Relaxed crystal structures

Pr4O4(PO4)Cl (Pmn21), relaxed in r2SCAN+rVV10:
{"group": "Pmn2_1", "cell": {"a": 13.105, "b": 5.776, "c": 5.865}, "sites": [["Pr", "4b", 0.1594, 0.0106, 0], ["Pr", "4b", 0.1661, 0.4938, 0.4726], ["P", "2a", 0, 0.5239, 0.9391], ["O", "2a", 0, 0.4256, 0.6925], ["O", "2a", 0, 0.79, 0.9226], ["O", "4b", 0.0947, 0.4362, 0.0668], ["O", "4b", 0.2336, 0.7544, 0.7414], ["O", "4b", 0.2536, 0.7591, 0.2333], ["Cl", "2a", 0, -0.0382, 0.4033]]}

Li3BO3 (P21/c), relaxed in r2SCAN+rVV10:
{"group": "P2_1/c", "cell": {"a": 3.224, "b": 9.138, "c": 8.247, "beta": 100.77}, "sites": [["Li", "4e", 0.0083, 0.2338, 0.4817], ["Li", "4e", 0.2237, 0.0232, 0.8877], ["Li", "4e", 0.4078, 0.5733, 0.8672], ["B", "4e", 0.3025, 0.1858, 0.2459], ["O", "4e", 0.1334, 0.1741, 0.7222], ["O", "4e", 0.2733, 0.0935, 0.1115], ["O", "4e", 0.4751, 0.1372, 0.4014]]}
